Relaxed structures: R-3c Al2O3(0001) on R-3m GeSb2Te4(0001)

3 cells of Al2O3(0001) on 4 of GeSb2Te4(0001), with [1-100] along [1-210]; the film is strained by +3.6% and +3.6% in the plane and −1.5% along its normal. The learned potential PET-MAD placed the film on the substrate, for up to three pairs of terminations. DFT then relaxed up to 6 Å on each side of the interface, with the rest of the substrate held and the rest of the film rigid, and the same atoms of each slab alone.

The interface (48 Al, 8 Ge, 72 O, 16 Sb and 32 Te atoms), relaxed in r2SCAN+rVV10:
176
Lattice="8.5197 0 0 -4.2598 7.3783 0 0 0 56" pbc="T T F"
Te 0.002 2.46 6.733
Te 4.262 2.46 6.733
Te -2.128 6.149 6.733
Te 2.132 6.149 6.733
Sb 2.136 1.232 8.433
Sb 6.395 1.232 8.433
Sb 0.006 4.921 8.433
Sb 4.265 4.921 8.433
Te 0.001 0.002 10.443
Te 4.261 0.002 10.443
Te -2.129 3.692 10.443
Te 2.131 3.692 10.443
Ge 0 2.459 12.099
Ge 4.26 2.459 12.099
Ge -2.13 6.149 12.099
Ge 2.13 6.149 12.099
Te 2.13 1.23 13.788
Te 6.39 1.23 13.788
Te 0 4.919 13.788
Te 4.26 4.919 13.788
Sb 0 0 15.797
Sb 4.26 0 15.797
Sb -2.13 3.689 15.797
Sb 2.13 3.689 15.797
Te 0 2.459 17.497
Te 4.26 2.459 17.497
Te -2.13 6.149 17.497
Te 2.13 6.149 17.497
Te 2.13 1.23 20.452
Te 6.39 1.23 20.452
Te 0 4.919 20.452
Te 4.26 4.919 20.452
Sb 0 0 22.152
Sb 4.26 0 22.152
Sb -2.13 3.689 22.152
Sb 2.13 3.689 22.152
Te 0 2.459 24.16
Te 4.26 2.459 24.16
Te -2.13 6.149 24.16
Te 2.13 6.149 24.16
Ge 2.13 1.23 25.849
Ge 6.39 1.23 25.849
Ge 0 4.919 25.849
Ge 4.26 4.919 25.849
Te 2.148 3.681 27.513
Te 0.036 7.347 27.509
Te -4.2 7.366 27.548
Te 6.381 3.634 27.557
Sb 4.378 2.516 29.496
Sb 2.129 6.126 29.542
Sb -2.239 6.199 29.517
Sb 0.018 2.399 29.635
Te 0.108 4.9 31.247
Te 2.067 1.123 31.295
Te 6.414 1.22 31.26
Te 4.311 4.89 31.251
Al 1.18 0.27 33.999
Al 1.14 5.154 33.95
O 2.637 5.977 34.25
O 5.383 0.999 34.308
O -0.287 1.13 34.288
O -1.58 3.541 34.282
O 1.136 3.457 34.284
O 3.962 3.6 34.292
O -3.136 5.944 34.282
O -0.287 6.063 34.307
O 2.672 1.062 34.352
Al 5.436 2.718 34.575
Al 6.844 0.231 35.093
Al 2.583 2.721 35.117
Al -1.668 5.179 35.1
Al 4.021 0.23 35.397
Al -0.239 2.726 35.372
Al 3.978 5.174 35.362
O 6.805 1.817 36.343
O 5.512 4.344 36.332
O 1.285 1.957 36.405
O 3.963 1.969 36.365
O 2.586 4.223 36.4
O -0.363 4.412 36.404
O -1.681 6.66 36.409
O 1.285 6.869 36.408
O 3.883 6.875 36.386
Al 1.165 0.248 37.224
Al 1.168 5.164 37.221
Al 5.429 2.71 37.308
Al 6.844 0.224 37.716
Al 2.571 2.717 37.722
Al -1.648 5.179 37.717
O -0.13 0.997 38.539
O 2.466 0.998 38.54
O 5.428 1.208 38.539
O -1.794 3.458 38.54
O 4.13 3.456 38.539
O 1.168 3.668 38.539
O -0.13 5.916 38.539
O 2.466 5.917 38.54
O -3.091 6.127 38.539
Al 4.008 0.247 39.343
Al -0.252 2.707 39.343
Al 4.008 5.166 39.343
Al 1.169 0.247 39.862
Al 5.428 2.707 39.862
Al 1.169 5.166 39.862
O 4.007 1.747 40.666
O 1.047 1.958 40.665
O 6.97 1.956 40.665
O -0.252 4.206 40.666
O 2.71 4.416 40.665
O 5.307 4.418 40.665
O 4.007 6.665 40.666
O -1.55 6.875 40.665
O 1.047 6.877 40.665
Al 6.848 0.247 41.469
Al 2.588 2.707 41.469
Al -1.672 5.166 41.469
Al 4.008 0.247 41.987
Al -0.252 2.707 41.987
Al 4.008 5.166 41.987
O -0.374 0.998 42.791
O 5.55 0.997 42.791
O 2.588 1.208 42.791
O 1.29 3.456 42.791
O 3.886 3.458 42.791
O -1.671 3.668 42.791
O -2.97 5.916 42.791
O -0.374 5.917 42.791
O 2.588 6.127 42.791
Al 1.168 0.247 43.594
Al 5.428 2.707 43.594
Al 1.168 5.166 43.594
Al 6.848 0.247 44.113
Al 2.589 2.707 44.113
Al -1.671 5.166 44.113
O 1.167 1.747 44.917
O 4.13 1.956 44.916
O 6.727 1.958 44.916
O 5.427 4.206 44.917
O -0.13 4.416 44.916
O 2.467 4.418 44.916
O 1.167 6.665 44.917
O -1.792 6.877 44.916
O 4.13 6.875 44.916
Al 4.008 0.247 45.734
Al -0.252 2.706 45.734
Al 4.008 5.166 45.734
Al 1.169 0.247 46.205
Al 5.429 2.707 46.205
Al 1.169 5.166 46.205
O 2.683 0.999 47.066
O 5.322 1.02 47.067
O -0.239 1.183 47.067
O -1.577 3.459 47.066
O 1.063 3.48 47.067
O 4.02 3.642 47.067
O -3.197 5.939 47.067
O 2.683 5.918 47.066
O -0.239 6.102 47.067
Al 6.849 0.248 48.06
Al 2.589 2.707 48.06
Al -1.671 5.167 48.06
Al 4.009 0.248 48.342
Al -0.251 2.707 48.342
Al 4.009 5.167 48.342
O 6.889 1.816 49.162
O 3.925 1.888 49.163
O 1.209 1.96 49.162
O -0.335 4.347 49.163
O 2.629 4.275 49.162
O 5.469 4.419 49.162
O -1.631 6.735 49.162
O 3.925 6.806 49.163
O 1.209 6.879 49.162
Al 1.168 0.249 49.281
Al 5.428 2.708 49.281
Al 1.168 5.168 49.281

The strained slab of R-3c Al2O3(0001) alone (48 Al and 72 O atoms), relaxed in r2SCAN+rVV10:
120
Lattice="8.5197 0 0 -4.2598 7.3783 0 0 0 28.8" pbc="T T F"
Al 1.323 0.05 6.919
Al 5.583 2.509 6.919
Al 1.323 4.968 6.919
O 5.543 0.795 6.961
O -0.141 0.941 6.96
O 2.827 0.872 6.96
O -1.433 3.331 6.96
O 1.282 3.255 6.961
O 4.119 3.401 6.961
O -2.977 5.714 6.961
O 2.827 5.791 6.96
O -0.141 5.86 6.961
Al 7.003 0.05 7.772
Al 2.743 2.509 7.772
Al -1.517 4.968 7.772
Al 4.163 0.05 8.049
Al -0.097 2.509 8.05
Al 4.163 4.968 8.049
O 6.987 1.573 9.058
O 1.431 1.734 9.059
O 4.07 1.761 9.058
O 2.728 4.032 9.058
O -0.19 4.22 9.058
O 5.691 4.193 9.059
O -1.532 6.492 9.059
O 1.431 6.653 9.058
O 4.07 6.679 9.059
Al 1.323 0.049 9.932
Al 5.583 2.509 9.932
Al 1.323 4.968 9.932
Al 7.003 0.049 10.387
Al 2.743 2.508 10.386
Al -1.517 4.968 10.386
O 0.025 0.798 11.213
O 2.621 0.799 11.214
O 5.583 1.009 11.213
O -1.639 3.259 11.214
O 4.285 3.257 11.213
O 1.323 3.469 11.213
O 0.025 5.717 11.213
O 2.621 5.718 11.214
O -2.936 5.928 11.213
Al 4.163 0.049 12.017
Al -0.097 2.508 12.017
Al 4.163 4.967 12.017
Al 1.323 0.048 12.536
Al 5.583 2.508 12.536
Al 1.323 4.967 12.536
O 4.162 1.548 13.34
O 1.202 1.76 13.338
O 7.125 1.758 13.338
O -0.097 4.007 13.34
O 2.865 4.217 13.338
O 5.462 4.219 13.338
O 4.162 6.467 13.34
O -1.395 6.676 13.338
O 1.202 6.678 13.338
Al 7.003 0.048 14.143
Al 2.743 2.508 14.143
Al -1.517 4.967 14.143
Al 4.163 0.049 14.66
Al -0.097 2.508 14.66
Al 4.163 4.967 14.66
O -0.219 0.799 15.465
O 5.705 0.798 15.464
O 2.743 1.009 15.464
O 1.445 3.257 15.464
O 4.041 3.259 15.465
O -1.516 3.469 15.464
O -2.815 5.717 15.464
O -0.219 5.718 15.465
O 2.743 5.928 15.464
Al 1.323 0.049 16.268
Al 5.583 2.508 16.268
Al 1.323 4.967 16.268
Al 7.003 0.048 16.787
Al 2.744 2.508 16.787
Al -1.516 4.967 16.787
O 1.323 1.548 17.591
O 4.285 1.758 17.59
O 6.882 1.76 17.59
O 5.582 4.007 17.591
O 0.025 4.217 17.59
O 2.622 4.219 17.59
O 1.322 6.467 17.591
O -1.638 6.678 17.59
O 4.285 6.676 17.59
Al 4.163 0.048 18.407
Al -0.097 2.507 18.407
Al 4.163 4.967 18.407
Al 1.324 0.049 18.879
Al 5.584 2.508 18.879
Al 1.324 4.967 18.879
O 2.838 0.8 19.74
O 5.478 0.821 19.741
O -0.084 0.984 19.741
O -1.422 3.26 19.74
O 1.218 3.281 19.741
O 4.175 3.444 19.741
O -3.042 5.74 19.741
O 2.838 5.719 19.74
O -0.084 5.903 19.741
Al 7.004 0.049 20.734
Al 2.744 2.509 20.734
Al -1.516 4.968 20.734
Al 4.164 0.049 21.016
Al -0.096 2.509 21.016
Al 4.164 4.968 21.016
O 7.044 1.617 21.836
O 4.08 1.689 21.837
O 1.364 1.761 21.836
O -0.18 4.148 21.837
O 2.784 4.076 21.836
O 5.624 4.22 21.836
O -1.476 6.536 21.836
O 4.08 6.608 21.837
O 1.364 6.68 21.836
Al 1.323 0.05 21.954
Al 5.583 2.509 21.954
Al 1.323 4.969 21.954
